Relaxed structures from a DFT study of the CsCl-type IrAl(110) / 7.9 O atoms per nm² / CsCl-type IrAl(110) junction

They can include metastable forms and reference structures, such as a clean host or a free molecule. Learned potentials proposed many of the starting structures, and made any amorphous part.

The stack (51 Al, 51 Ir and 5 O atoms), relaxed in r2SCAN under constraints:
107
Lattice="7.3328 0 0 2.4443 8.6418 0 0 0 35" pbc="T T F"
Ir 3.666 0 6.5
Al 6.111 0.864 6.5
Ir 1.222 1.728 6.5
Al 3.666 2.593 6.5
Ir 6.111 3.457 6.5
Al 1.222 4.321 6.5
Ir 3.666 5.185 6.5
Al 6.111 6.049 6.5
Ir 8.555 6.913 6.5
Al 3.666 7.778 6.5
Ir 0 0 8.617
Al 2.444 0.864 8.617
Ir 4.889 1.728 8.617
Al 7.333 2.593 8.617
Ir 2.444 3.457 8.617
Al 4.889 4.321 8.617
Ir 7.333 5.185 8.617
Al 2.444 6.049 8.617
Ir 4.889 6.913 8.617
Al 7.333 7.778 8.617
Al 6.115 0.859 10.737
Ir 1.222 1.719 10.712
Al 3.669 2.579 10.73
Ir 6.108 3.451 10.71
Al 8.543 4.314 10.716
Ir 3.666 5.19 10.718
Al 6.108 6.045 10.723
Ir 8.552 6.916 10.731
Al 3.657 7.788 10.744
Ir 6.104 8.633 10.725
Ir 4.879 1.724 12.81
Al 7.327 2.566 12.846
Ir 2.43 3.433 12.776
Al 4.867 4.312 12.838
Ir 7.303 5.156 12.796
Al 2.456 6.025 12.818
Ir 4.888 6.915 12.828
Ir 7.33 0.005 12.868
Al 2.454 0.846 12.909
Al 7.309 7.807 12.861
Ir 8.502 6.759 14.763
Ir 1.216 1.841 14.916
Ir 6.076 3.414 14.892
Ir 3.651 5.164 14.876
Al 3.659 2.545 14.975
Al 6.061 6.018 15.019
Ir 6.185 8.583 15.021
Al 8.414 4.366 15.11
Al 3.814 7.79 15.062
Al 6.319 0.685 15.412
O 2.363 7.874 16.165
Ir 2.474 3.589 16.975
Ir 4.832 1.734 17.069
Al 5.11 4.298 17.086
Al 2.102 6.185 17.14
Ir 7.333 2.636 17.165
Al 6.538 7.606 17.38
O 5.686 5.954 17.467
O 8.076 7.018 18.067
O 3.15 6.866 18.423
O 5.544 8.006 18.902
Al 4.721 6.311 19.003
Ir 1.503 2.73 19.124
Al 3.685 1.036 19.217
Al 9.176 7.909 19.193
Ir 6.372 1.785 19.325
Ir 3.969 3.592 19.262
Al 0.393 0.943 21.222
Al 2.678 4.547 21.182
Al 5.202 7.917 21.249
Al 5.194 2.762 21.328
Ir 5.163 5.371 21.303
Al 7.585 6.17 21.266
Ir 5.173 0.134 21.386
Ir 2.75 1.891 21.408
Ir 7.653 3.55 21.361
Ir 2.671 7.089 21.463
Al 6.397 4.472 23.417
Al 3.973 6.173 23.429
Ir 1.536 0.157 23.479
Al 3.981 1 23.453
Ir 6.421 1.885 23.487
Al 1.512 2.748 23.456
Ir 3.967 3.598 23.48
Ir 1.506 5.304 23.472
Ir 6.401 7.048 23.464
Al 8.842 7.927 23.464
Ir 5.185 0.139 25.563
Al 0.297 1.003 25.563
Ir 2.741 1.867 25.563
Al 5.185 2.731 25.563
Ir 7.629 3.595 25.563
Al 2.741 4.46 25.563
Ir 5.185 5.324 25.563
Al 7.629 6.188 25.563
Ir 2.741 7.052 25.563
Al 5.185 7.916 25.563
Ir 1.519 0.139 27.68
Al 3.963 1.003 27.68
Ir 6.407 1.867 27.68
Al 1.519 2.731 27.68
Ir 3.963 3.595 27.68
Al 6.407 4.46 27.68
Ir 1.519 5.324 27.68
Al 3.963 6.188 27.68
Ir 6.407 7.052 27.68
Al 8.852 7.916 27.68

The stack (52 Al, 52 Ir and 5 O atoms), relaxed in r2SCAN under constraints:
109
Lattice="7.3328 0 0 2.4443 8.6418 0 0 0 35" pbc="T T F"
Ir 3.666 0 6.5
Al 6.111 0.864 6.5
Ir 1.222 1.728 6.5
Al 3.666 2.593 6.5
Ir 6.111 3.457 6.5
Al 1.222 4.321 6.5
Ir 3.666 5.185 6.5
Al 6.111 6.049 6.5
Ir 8.555 6.913 6.5
Al 3.666 7.778 6.5
Ir 0 0 8.617
Al 2.444 0.864 8.617
Ir 4.889 1.728 8.617
Al 7.333 2.593 8.617
Ir 2.444 3.457 8.617
Al 4.889 4.321 8.617
Ir 7.333 5.185 8.617
Al 2.444 6.049 8.617
Ir 4.889 6.913 8.617
Al 7.333 7.778 8.617
Ir 3.667 0.002 10.736
Al 6.126 0.855 10.741
Ir 1.223 1.724 10.719
Al 3.681 2.587 10.72
Ir 6.114 3.455 10.703
Al 8.55 4.327 10.71
Ir 3.665 5.191 10.71
Al 6.096 6.061 10.734
Ir 8.555 6.919 10.719
Al 3.661 7.779 10.759
Ir 4.92 1.761 12.807
Ir 2.453 3.467 12.767
Al 4.899 4.332 12.841
Ir 7.327 5.171 12.773
Al 2.429 0.858 12.856
Al 7.341 2.579 12.87
Al 2.442 6.065 12.877
Ir 4.878 6.894 12.852
Al 7.329 7.782 12.857
Ir 9.768 8.637 12.853
Ir 3.663 0.043 14.849
Ir 1.165 1.715 14.901
Al 3.68 2.575 14.918
Ir 6.107 3.489 14.915
Al 1.24 4.315 14.925
Ir 3.695 5.163 14.934
Ir 8.532 6.893 14.877
Al 6.098 6.141 15.158
Al 6.089 0.793 15.311
Al 3.667 7.831 15.301
Al 7.283 2.545 17.04
Ir 2.434 3.259 16.962
Al 2.458 6.005 17.031
Al 4.949 4.359 17.101
Ir 7.428 5.088 17.053
O 3.31 7.578 17.064
O 5.973 1.103 17.228
Al 3.962 1.159 17.241
O 5.813 8.305 17.993
Al 4.189 7.847 18.563
Al 6.753 6.894 18.767
Al 6.159 1.063 19.069
Ir 4.077 2.986 19.057
Ir 1.917 4.774 19.133
O 0.57 0.407 19.207
Ir 6.642 3.768 19.334
Ir 1.62 2.198 19.368
Ir 4.485 5.573 19.392
O 7.986 8.054 19.388
Al 3.131 1.154 21.135
Al 2.98 6.405 21.201
Al 7.878 8.083 21.199
Ir 0.634 0.431 21.403
Ir 5.44 2.092 21.365
Al 7.839 2.985 21.419
Ir 2.983 3.77 21.438
Al 5.476 4.667 21.426
Ir 7.919 5.496 21.392
Ir 5.458 7.289 21.37
Al 6.661 1.188 23.443
Al 6.651 6.406 23.431
Ir 9.113 7.256 23.435
Al 4.229 8.103 23.433
Ir 4.226 0.339 23.459
Ir 1.777 2.051 23.508
Al 4.215 2.908 23.479
Ir 6.651 3.796 23.532
Al 1.763 4.665 23.471
Ir 4.193 5.505 23.492
Ir 0.546 0.328 25.574
Al 2.99 1.192 25.574
Ir 5.434 2.056 25.574
Al 7.878 2.92 25.574
Ir 2.99 3.784 25.574
Al 5.434 4.649 25.574
Ir 7.878 5.513 25.574
Al 2.99 6.377 25.574
Ir 5.434 7.241 25.574
Al 7.878 8.105 25.574
Ir 4.212 0.328 27.691
Al 6.656 1.192 27.691
Ir 1.768 2.056 27.691
Al 4.212 2.92 27.691
Ir 6.656 3.784 27.691
Al 1.768 4.649 27.691
Ir 4.212 5.513 27.691
Al 6.656 6.377 27.691
Ir 9.101 7.241 27.691
Al 4.212 8.105 27.691

The stack (53 Al, 53 Ir and 5 O atoms), relaxed in r2SCAN under constraints:
111
Lattice="7.3328 0 0 2.4443 8.6418 0 0 0 35" pbc="T T F"
Ir 3.666 0 6.5
Al 6.111 0.864 6.5
Ir 1.222 1.728 6.5
Al 3.666 2.593 6.5
Ir 6.111 3.457 6.5
Al 1.222 4.321 6.5
Ir 3.666 5.185 6.5
Al 6.111 6.049 6.5
Ir 8.555 6.913 6.5
Al 3.666 7.778 6.5
Ir 0 0 8.617
Al 2.444 0.864 8.617
Ir 4.889 1.728 8.617
Al 7.333 2.593 8.617
Ir 2.444 3.457 8.617
Al 4.889 4.321 8.617
Ir 7.333 5.185 8.617
Al 2.444 6.049 8.617
Ir 4.889 6.913 8.617
Al 7.333 7.778 8.617
Al 6.116 0.868 10.72
Ir 1.223 1.728 10.699
Al 3.658 2.595 10.742
Ir 6.101 3.459 10.707
Ir 3.668 5.18 10.716
Ir 8.55 6.914 10.716
Ir 6.109 8.628 10.708
Al 8.537 4.32 10.759
Al 6.115 6.031 10.758
Al 3.675 7.77 10.75
Ir 7.336 0.03 12.787
Al 2.453 0.851 12.84
Ir 4.896 1.734 12.777
Al 7.339 2.592 12.847
Ir 2.439 3.411 12.801
Al 2.422 6.016 12.804
Ir 4.865 6.89 12.839
Al 7.268 7.773 12.83
Al 4.88 4.332 12.941
Ir 7.311 5.135 12.852
Ir 8.588 7.07 14.689
Ir 3.734 0.07 14.934
Ir 1.249 1.766 14.941
Ir 6.101 3.325 14.947
Ir 3.433 5.075 14.866
Al 3.789 7.827 14.937
Al 3.669 2.592 14.978
Al 6.204 0.859 15.201
Al 8.169 4.547 15.548
O 3.616 6.649 16.248
O 8.019 6.216 16.512
Al 6.396 7.194 16.833
Al 2.306 0.97 17.115
Al 5.102 4.177 17.127
Ir 4.813 1.662 17.194
Ir 7.368 2.443 17.223
Ir 2.532 3.509 17.178
Al 2.343 6.08 17.35
O 5.849 5.699 17.574
O 4.979 7.981 17.883
O 2.249 7.721 18.185
Al 6.336 0.59 18.854
Al 8.42 4.163 19.185
Al 3.767 7.651 19.266
Al 3.66 2.488 19.363
Al 6.091 5.743 19.359
Ir 1.273 1.676 19.516
Ir 6.071 3.169 19.478
Ir 3.564 5.017 19.481
Ir 6.258 8.615 19.493
Ir 8.457 6.604 19.644
Al 2.458 0.7 21.536
Al 4.863 4.145 21.529
Ir 4.879 6.756 21.485
Ir 2.464 8.499 21.523
Ir 4.892 1.556 21.595
Al 7.317 2.416 21.56
Ir 2.432 3.282 21.62
Ir 7.293 4.978 21.577
Al 2.439 5.868 21.565
Al 7.321 7.639 21.555
Al 6.095 5.878 23.645
Al 3.654 7.617 23.63
Al 6.112 0.695 23.65
Ir 1.219 1.557 23.688
Al 3.667 2.419 23.656
Ir 6.097 3.288 23.679
Al 1.206 4.151 23.67
Ir 3.665 5.034 23.664
Ir 8.544 6.747 23.654
Ir 6.093 8.457 23.666
Al 2.436 0.697 25.771
Ir 4.88 1.561 25.771
Al 7.324 2.425 25.771
Ir 2.436 3.289 25.771
Al 4.88 4.153 25.771
Ir 7.324 5.017 25.771
Al 2.436 5.882 25.771
Ir 4.88 6.746 25.771
Al 7.324 7.61 25.771
Ir 2.436 8.474 25.771
Al 6.102 0.697 27.888
Ir 1.214 1.561 27.888
Al 3.658 2.425 27.888
Ir 6.102 3.289 27.888
Al 1.214 4.153 27.888
Ir 3.658 5.017 27.888
Al 6.102 5.882 27.888
Ir 8.546 6.746 27.888
Al 3.658 7.61 27.888
Ir 6.102 8.474 27.888

The stack (53 Al, 53 Ir and 5 O atoms), relaxed in r2SCAN under constraints:
111
Lattice="7.3328 0 0 2.4443 8.6418 0 0 0 35" pbc="T T F"
Ir 3.666 0 6.5
Al 6.111 0.864 6.5
Ir 1.222 1.728 6.5
Al 3.666 2.593 6.5
Ir 6.111 3.457 6.5
Al 1.222 4.321 6.5
Ir 3.666 5.185 6.5
Al 6.111 6.049 6.5
Ir 8.555 6.913 6.5
Al 3.666 7.778 6.5
Ir 0 0 8.617
Al 2.444 0.864 8.617
Ir 4.889 1.728 8.617
Al 7.333 2.593 8.617
Ir 2.444 3.457 8.617
Al 4.889 4.321 8.617
Ir 7.333 5.185 8.617
Al 2.444 6.049 8.617
Ir 4.889 6.913 8.617
Al 7.333 7.778 8.617
Al 6.12 0.871 10.732
Ir 1.236 1.73 10.745
Al 3.651 2.587 10.711
Ir 6.142 3.458 10.69
Ir 3.629 5.172 10.699
Al 6.125 6.029 10.703
Ir 8.551 6.906 10.728
Al 3.643 7.803 10.73
Ir 6.089 8.637 10.733
Al 8.544 4.315 10.77
Ir 4.799 6.792 12.672
Ir 4.907 1.812 12.779
Ir 2.468 3.456 12.823
Al 4.944 4.288 12.774
Al 7.38 7.823 12.778
Al 7.376 2.587 12.909
Ir 7.311 5.242 12.946
Ir 9.753 8.631 12.874
Al 2.355 6.085 12.956
Al 2.575 0.821 13.169
O 5.98 7.961 13.97
Ir 3.771 5.048 14.725
Al 5.849 0.996 15.006
Ir 6.079 3.508 14.963
Al 1.306 4.321 15.02
Al 3.585 7.687 14.96
Ir 1.035 1.592 15.053
Ir 3.595 2.391 15.193
Al 6.651 6.701 15.206
O 4.959 6.646 15.81
O 7.479 8.265 15.931
O 2.744 7.286 16.499
O 7.611 5.991 16.629
Ir 1.822 3.013 17.078
Al 4.094 0.956 17.174
Ir 4.399 3.714 17.27
Al 6.925 4.459 17.284
Al 8.495 7.504 17.253
Ir 6.687 1.939 17.369
Al 4.087 6.236 17.357
Ir 1.611 0.292 17.559
Al 2.915 4.486 19.228
Al 5.444 7.877 19.327
Ir 5.379 0.102 19.358
Al 5.375 2.743 19.399
Ir 5.427 5.35 19.449
Al 0.444 1.037 19.512
Ir 2.935 1.874 19.456
Ir 7.861 3.607 19.502
Al 7.844 6.166 19.53
Ir 2.952 7.05 19.515
Al 4.171 1.023 21.511
Al 6.607 4.471 21.55
Al 4.178 6.191 21.528
Al 9.054 7.943 21.548
Ir 1.74 0.16 21.59
Ir 6.597 1.885 21.596
Al 1.745 2.741 21.556
Ir 4.161 3.602 21.563
Ir 1.742 5.328 21.591
Ir 6.61 7.08 21.571
Ir 5.391 0.153 23.67
Al 0.51 1.018 23.689
Ir 2.953 1.883 23.685
Al 5.383 2.753 23.689
Ir 7.839 3.613 23.677
Al 2.956 4.471 23.69
Ir 5.397 5.345 23.665
Al 7.845 6.203 23.682
Ir 2.954 7.067 23.669
Al 5.395 7.938 23.693
Ir 1.732 0.158 25.788
Al 4.176 1.022 25.788
Ir 6.62 1.886 25.788
Al 1.732 2.75 25.788
Ir 4.176 3.614 25.788
Al 6.62 4.479 25.788
Ir 1.732 5.343 25.788
Al 4.176 6.207 25.788
Ir 6.62 7.071 25.788
Al 9.065 7.935 25.788
Ir 5.398 0.158 27.905
Al 0.51 1.022 27.905
Ir 2.954 1.886 27.905
Al 5.398 2.75 27.905
Ir 7.842 3.614 27.905
Al 2.954 4.479 27.905
Ir 5.398 5.343 27.905
Al 7.842 6.207 27.905
Ir 2.954 7.071 27.905
Al 5.398 7.935 27.905

The stack (54 Al, 54 Ir and 5 O atoms), relaxed in r2SCAN under constraints:
113
Lattice="7.3328 0 0 2.4443 8.6418 0 0 0 35" pbc="T T F"
Ir 3.666 0 6.5
Al 6.111 0.864 6.5
Ir 1.222 1.728 6.5
Al 3.666 2.593 6.5
Ir 6.111 3.457 6.5
Al 1.222 4.321 6.5
Ir 3.666 5.185 6.5
Al 6.111 6.049 6.5
Ir 8.555 6.913 6.5
Al 3.666 7.778 6.5
Ir 0 0 8.617
Al 2.444 0.864 8.617
Ir 4.889 1.728 8.617
Al 7.333 2.593 8.617
Ir 2.444 3.457 8.617
Al 4.889 4.321 8.617
Ir 7.333 5.185 8.617
Al 2.444 6.049 8.617
Ir 4.889 6.913 8.617
Al 7.333 7.778 8.617
Ir 3.651 0.005 10.697
Al 6.115 0.875 10.725
Ir 1.236 1.739 10.725
Al 3.679 2.588 10.75
Ir 6.116 3.455 10.719
Al 1.231 4.305 10.743
Ir 3.67 5.184 10.724
Al 6.096 6.05 10.733
Ir 8.55 6.91 10.706
Al 3.661 7.786 10.744
Ir 7.336 0.051 12.803
Ir 4.912 1.704 12.821
Ir 2.474 3.437 12.838
Ir 7.323 5.171 12.782
Al 2.452 6.05 12.816
Ir 4.872 6.93 12.845
Al 7.284 7.804 12.758
Al 2.45 0.884 12.915
Al 7.364 2.574 12.917
Al 4.908 4.295 12.871
Ir 8.489 6.948 14.704
Ir 3.592 5.113 14.815
Ir 6.163 3.489 14.897
Ir 6.124 8.609 14.892
Al 8.518 4.364 15.009
Al 6.154 6.03 15.04
Ir 1.378 1.815 15.067
Al 3.538 7.963 15.066
Al 3.876 2.526 15.241
Ir 6.216 0.861 15.396
O 3.602 6.748 16.43
O 8.538 4.526 16.887
O 6.091 6.003 16.857
Al 1.955 6.235 16.995
Ir 2.938 0.952 17.347
Al 6.748 4.412 17.307
Al 5.265 0.021 17.427
Al 4.958 7.173 17.498
Ir 0.369 1.025 17.579
Ir 5.215 2.538 17.595
Al 2.687 3.563 17.551
O 8.131 7.049 18.152
O 2.881 5.32 18.35
Al 1.863 0.05 19.587
Al 6.714 1.832 19.667
Ir 1.899 2.55 19.745
Al 6.827 6.856 19.651
Ir 4.303 0.879 19.767
Al 4.342 3.462 19.765
Ir 6.729 4.326 19.824
Al 1.808 5.087 19.809
Ir 4.34 6.187 19.792
Ir 9.244 7.943 19.835
Al 3.061 1.698 21.839
Al 7.961 3.402 21.831
Al 5.507 5.174 21.836
Al 3.071 6.913 21.834
Al 7.953 8.629 21.844
Ir 0.633 0.84 21.895
Ir 5.505 2.553 21.915
Ir 3.075 4.303 21.872
Ir 7.969 6.037 21.869
Ir 5.535 7.759 21.851
Ir 4.278 0.82 23.981
Al 6.735 1.685 23.988
Ir 1.841 2.557 23.975
Al 4.285 3.418 23.992
Ir 6.731 4.29 23.967
Al 1.838 5.148 23.982
Ir 4.283 6.013 23.964
Al 6.724 6.882 23.975
Ir 9.17 7.732 23.978
Al 4.289 8.603 23.97
Ir 0.61 0.816 26.085
Al 3.054 1.68 26.085
Ir 5.499 2.544 26.085
Al 7.943 3.409 26.085
Ir 3.054 4.273 26.085
Al 5.499 5.137 26.085
Ir 7.943 6.001 26.085
Al 3.054 6.865 26.085
Ir 5.499 7.729 26.085
Al 7.943 8.594 26.085
Ir 4.277 0.816 28.202
Al 6.721 1.68 28.202
Ir 1.832 2.544 28.202
Al 4.277 3.409 28.202
Ir 6.721 4.273 28.202
Al 1.832 5.137 28.202
Ir 4.277 6.001 28.202
Al 6.721 6.865 28.202
Ir 9.165 7.729 28.202
Al 4.277 8.594 28.202

One of the parted halves (24 Al, 24 Ir and 3 O atoms), relaxed in r2SCAN with the first 20 atoms held:
51
Lattice="7.3328 0 0 2.4443 8.6418 0 0 0 35" pbc="T T F"
Ir 3.666 0 6.5
Al 6.111 0.864 6.5
Ir 1.222 1.728 6.5
Al 3.666 2.593 6.5
Ir 6.111 3.457 6.5
Al 1.222 4.321 6.5
Ir 3.666 5.185 6.5
Al 6.111 6.049 6.5
Ir 8.555 6.913 6.5
Al 3.666 7.778 6.5
Ir 0 0 8.617
Al 2.444 0.864 8.617
Ir 4.889 1.728 8.617
Al 7.333 2.593 8.617
Ir 2.444 3.457 8.617
Al 4.889 4.321 8.617
Ir 7.333 5.185 8.617
Al 2.444 6.049 8.617
Ir 4.889 6.913 8.617
Al 7.333 7.778 8.617
Ir 3.677 0.011 10.734
Al 6.12 0.849 10.743
Ir 1.239 1.742 10.721
Al 3.665 2.595 10.719
Ir 6.116 3.441 10.674
Al 8.539 4.345 10.73
Ir 3.651 5.187 10.696
Al 6.122 6.056 10.725
Ir 8.558 6.928 10.736
Al 3.664 7.786 10.749
Ir 4.896 1.75 12.801
Al 7.351 2.609 12.816
Ir 2.452 3.53 12.778
Al 4.933 4.335 12.772
Ir 7.321 5.237 12.818
Ir 4.902 6.934 12.787
Ir 9.76 8.62 12.846
Al 2.504 0.873 12.936
Al 2.391 6.108 12.979
Al 7.331 7.786 13.147
Ir 6.102 3.397 14.788
Ir 3.769 5.064 14.783
Ir 1.117 1.661 14.857
Al 3.928 7.872 14.93
Al 5.803 0.853 15.012
Ir 3.529 2.505 14.997
Al 1.386 4.272 15.127
O 7.397 7.876 15.104
Al 6.454 6.341 15.23
O 7.266 4.923 15.948
O 4.799 6.641 15.898

One of the parted halves (29 Al, 29 Ir and 2 O atoms), relaxed in r2SCAN with the first 20 atoms held:
60
Lattice="7.3328 0 0 2.4443 8.6418 0 0 0 35" pbc="T T F"
Ir 1.735 0.217 25.866
Al 4.18 1.081 25.866
Ir 6.624 1.945 25.866
Al 1.735 2.809 25.866
Ir 4.18 3.673 25.866
Al 6.624 4.538 25.866
Ir 1.735 5.402 25.866
Al 4.18 6.266 25.866
Ir 6.624 7.13 25.866
Al 9.068 7.994 25.866
Ir 5.402 0.217 27.983
Al 0.513 1.081 27.983
Ir 2.957 1.945 27.983
Al 5.402 2.809 27.983
Ir 7.846 3.673 27.983
Al 2.957 4.538 27.983
Ir 5.402 5.402 27.983
Al 7.846 6.266 27.983
Ir 2.957 7.13 27.983
Al 5.402 7.994 27.983
O 5.551 5.042 16.51
Al 7.24 4.622 17.087
Ir 1.791 2.87 17.342
O 7.969 6.321 17.258
Al 4.062 1.104 17.397
Al 4.725 6.406 17.375
Al 8.992 7.841 17.437
Ir 1.641 0.19 17.513
Ir 6.585 1.804 17.534
Ir 4.24 3.654 17.538
Al 7.781 6.26 19.195
Al 2.883 4.56 19.383
Al 0.488 1.047 19.544
Al 5.406 2.782 19.529
Ir 7.816 3.671 19.504
Al 5.414 7.968 19.458
Ir 5.363 0.16 19.573
Ir 2.963 1.928 19.615
Ir 5.37 5.41 19.61
Ir 2.927 7.076 19.562
Al 1.716 2.824 21.626
Al 6.62 4.534 21.626
Ir 1.718 5.394 21.624
Al 4.168 6.258 21.628
Ir 6.626 7.121 21.649
Al 9.071 7.981 21.608
Ir 1.747 0.231 21.67
Al 4.19 1.065 21.651
Ir 6.627 1.954 21.686
Ir 4.159 3.649 21.671
Al 2.943 4.538 23.748
Ir 5.396 5.399 23.749
Al 7.844 6.262 23.747
Ir 2.956 7.127 23.744
Ir 5.407 0.21 23.758
Al 0.518 1.079 23.769
Ir 2.953 1.943 23.777
Al 5.391 2.811 23.768
Ir 7.845 3.681 23.764
Al 5.411 7.987 23.754

One of the parted halves (24 Al and 24 Ir atoms), relaxed in r2SCAN with the first 20 atoms held:
48
Lattice="7.3328 0 0 2.4443 8.6418 0 0 0 35" pbc="T T F"
Ir 3.666 0 6.5
Al 6.111 0.864 6.5
Ir 1.222 1.728 6.5
Al 3.666 2.593 6.5
Ir 6.111 3.457 6.5
Al 1.222 4.321 6.5
Ir 3.666 5.185 6.5
Al 6.111 6.049 6.5
Ir 8.555 6.913 6.5
Al 3.666 7.778 6.5
Ir 0 0 8.617
Al 2.444 0.864 8.617
Ir 4.889 1.728 8.617
Al 7.333 2.593 8.617
Ir 2.444 3.457 8.617
Al 4.889 4.321 8.617
Ir 7.333 5.185 8.617
Al 2.444 6.049 8.617
Ir 4.889 6.913 8.617
Al 7.333 7.778 8.617
Ir 3.662 0.007 10.734
Al 6.121 0.862 10.721
Ir 1.235 1.733 10.736
Al 3.665 2.598 10.706
Ir 6.12 3.443 10.709
Al 1.225 4.325 10.721
Ir 3.658 5.195 10.719
Al 6.113 6.049 10.719
Ir 8.559 6.919 10.725
Al 3.654 7.793 10.74
Ir 4.877 1.747 12.804
Ir 2.469 3.481 12.795
Al 4.92 4.333 12.795
Ir 7.374 5.247 12.807
Ir 4.911 6.955 12.817
Ir 9.721 8.616 12.846
Al 7.373 2.599 12.863
Al 7.342 7.796 12.889
Al 2.496 0.843 12.991
Al 2.397 6.09 12.98
Ir 6.183 3.582 14.832
Ir 3.722 5.11 14.829
Al 6.041 5.985 14.849
Ir 1.172 1.59 14.896
Al 3.56 7.693 14.941
Al 5.997 1.143 15.006
Ir 3.646 2.457 15.044
Al 1.345 4.184 15.051

One of the parted halves (29 Al, 29 Ir and 5 O atoms), relaxed in r2SCAN with the first 20 atoms held:
63
Lattice="7.3328 0 0 2.4443 8.6418 0 0 0 35" pbc="T T F"
Ir 1.735 0.217 25.866
Al 4.18 1.081 25.866
Ir 6.624 1.945 25.866
Al 1.735 2.809 25.866
Ir 4.18 3.673 25.866
Al 6.624 4.538 25.866
Ir 1.735 5.402 25.866
Al 4.18 6.266 25.866
Ir 6.624 7.13 25.866
Al 9.068 7.994 25.866
Ir 5.402 0.217 27.983
Al 0.513 1.081 27.983
Ir 2.957 1.945 27.983
Al 5.402 2.809 27.983
Ir 7.846 3.673 27.983
Al 2.957 4.538 27.983
Ir 5.402 5.402 27.983
Al 7.846 6.266 27.983
Ir 2.957 7.13 27.983
Al 5.402 7.994 27.983
O 7.593 3.434 16.249
O 5.443 0.499 16.327
O 5.205 5.163 16.469
O 3.07 7.432 16.489
Al 6.841 4.808 17.112
Al 8.755 7.803 17.108
Al 4.062 1.067 17.3
Ir 1.818 2.834 17.307
O 7.828 6.281 17.258
Al 4.178 6.327 17.363
Ir 1.669 0.311 17.61
Ir 6.59 1.98 17.638
Ir 4.138 3.646 17.574
Al 7.84 6.273 19.177
Al 2.877 4.578 19.444
Al 5.477 7.939 19.404
Ir 5.422 0.19 19.535
Ir 7.826 3.68 19.511
Al 0.481 1.081 19.598
Ir 2.958 1.928 19.594
Al 5.383 2.809 19.574
Ir 5.394 5.403 19.573
Ir 2.975 7.11 19.584
Al 4.2 1.057 21.628
Al 1.719 2.826 21.621
Al 6.624 4.545 21.609
Ir 1.72 5.403 21.63
Al 4.181 6.263 21.617
Ir 6.635 7.128 21.63
Al 9.068 7.991 21.616
Ir 1.757 0.235 21.674
Ir 6.621 1.958 21.716
Ir 4.155 3.652 21.676
Ir 5.398 5.402 23.744
Al 7.843 6.266 23.746
Ir 2.959 7.13 23.744
Al 5.415 7.987 23.749
Ir 5.405 0.211 23.761
Al 0.525 1.077 23.771
Ir 2.957 1.945 23.774
Al 5.391 2.816 23.777
Ir 7.845 3.683 23.764
Al 2.942 4.545 23.751

One of the parted halves (24 Al, 24 Ir and 1 O atoms), relaxed in r2SCAN with the first 20 atoms held:
49
Lattice="7.3328 0 0 2.4443 8.6418 0 0 0 35" pbc="T T F"
Ir 3.666 0 6.5
Al 6.111 0.864 6.5
Ir 1.222 1.728 6.5
Al 3.666 2.593 6.5
Ir 6.111 3.457 6.5
Al 1.222 4.321 6.5
Ir 3.666 5.185 6.5
Al 6.111 6.049 6.5
Ir 8.555 6.913 6.5
Al 3.666 7.778 6.5
Ir 0 0 8.617
Al 2.444 0.864 8.617
Ir 4.889 1.728 8.617
Al 7.333 2.593 8.617
Ir 2.444 3.457 8.617
Al 4.889 4.321 8.617
Ir 7.333 5.185 8.617
Al 2.444 6.049 8.617
Ir 4.889 6.913 8.617
Al 7.333 7.778 8.617
Ir 3.667 0.004 10.745
Al 6.108 0.859 10.73
Ir 1.239 1.744 10.726
Al 3.672 2.587 10.71
Ir 6.114 3.443 10.691
Al 8.55 4.334 10.711
Ir 3.656 5.183 10.701
Al 6.117 6.054 10.729
Ir 8.552 6.922 10.727
Al 3.659 7.79 10.738
Ir 4.881 1.756 12.817
Ir 2.471 3.501 12.764
Al 4.944 4.348 12.803
Ir 7.373 5.224 12.798
Ir 4.912 6.95 12.795
Ir 9.737 8.624 12.804
Al 7.346 2.598 12.857
Al 2.492 0.848 13.007
Al 2.406 6.093 12.956
Al 7.354 7.783 13.116
Ir 6.154 3.542 14.838
Ir 3.793 5.152 14.823
Ir 1.063 1.581 14.893
Al 6.263 6.205 14.915
Al 3.551 7.698 14.897
Ir 3.526 2.512 15.02
Al 1.341 4.206 14.998
Al 5.674 0.825 15.053
O 7.281 7.773 15.059

One of the parted halves (29 Al, 29 Ir and 4 O atoms), relaxed in r2SCAN with the first 20 atoms held:
62
Lattice="7.3328 0 0 2.4443 8.6418 0 0 0 35" pbc="T T F"
Ir 1.735 0.217 25.866
Al 4.18 1.081 25.866
Ir 6.624 1.945 25.866
Al 1.735 2.809 25.866
Ir 4.18 3.673 25.866
Al 6.624 4.538 25.866
Ir 1.735 5.402 25.866
Al 4.18 6.266 25.866
Ir 6.624 7.13 25.866
Al 9.068 7.994 25.866
Ir 5.402 0.217 27.983
Al 0.513 1.081 27.983
Ir 2.957 1.945 27.983
Al 5.402 2.809 27.983
Ir 7.846 3.673 27.983
Al 2.957 4.538 27.983
Ir 5.402 5.402 27.983
Al 7.846 6.266 27.983
Ir 2.957 7.13 27.983
Al 5.402 7.994 27.983
O 5.594 0.431 16.489
O 5.406 5.049 16.495
O 3.2 7.31 16.452
Al 7.057 4.584 17.141
Al 8.915 7.648 17.15
Al 4.09 1.026 17.296
O 7.863 6.207 17.259
Al 4.395 6.299 17.328
Ir 1.806 2.917 17.395
Ir 4.203 3.611 17.544
Ir 1.702 0.314 17.575
Ir 6.672 1.982 17.57
Al 7.803 6.268 19.176
Al 2.879 4.569 19.412
Al 5.451 7.938 19.407
Ir 7.802 3.695 19.542
Ir 5.412 0.178 19.58
Al 0.497 1.076 19.576
Ir 2.993 1.897 19.587
Al 5.401 2.79 19.553
Ir 5.352 5.41 19.59
Ir 2.921 7.123 19.562
Al 4.201 1.064 21.64
Al 1.731 2.818 21.611
Al 6.61 4.547 21.63
Ir 1.714 5.396 21.628
Al 4.163 6.267 21.613
Ir 6.624 7.119 21.635
Al 9.075 7.988 21.624
Ir 1.76 0.228 21.67
Ir 6.631 1.962 21.706
Ir 4.157 3.652 21.671
Al 2.942 4.542 23.746
Ir 5.395 5.402 23.75
Al 7.843 6.264 23.745
Ir 2.959 7.128 23.746
Ir 5.407 0.211 23.758
Al 0.526 1.078 23.767
Ir 2.957 1.945 23.775
Al 5.391 2.815 23.771
Ir 7.847 3.681 23.766
Al 5.415 7.988 23.75
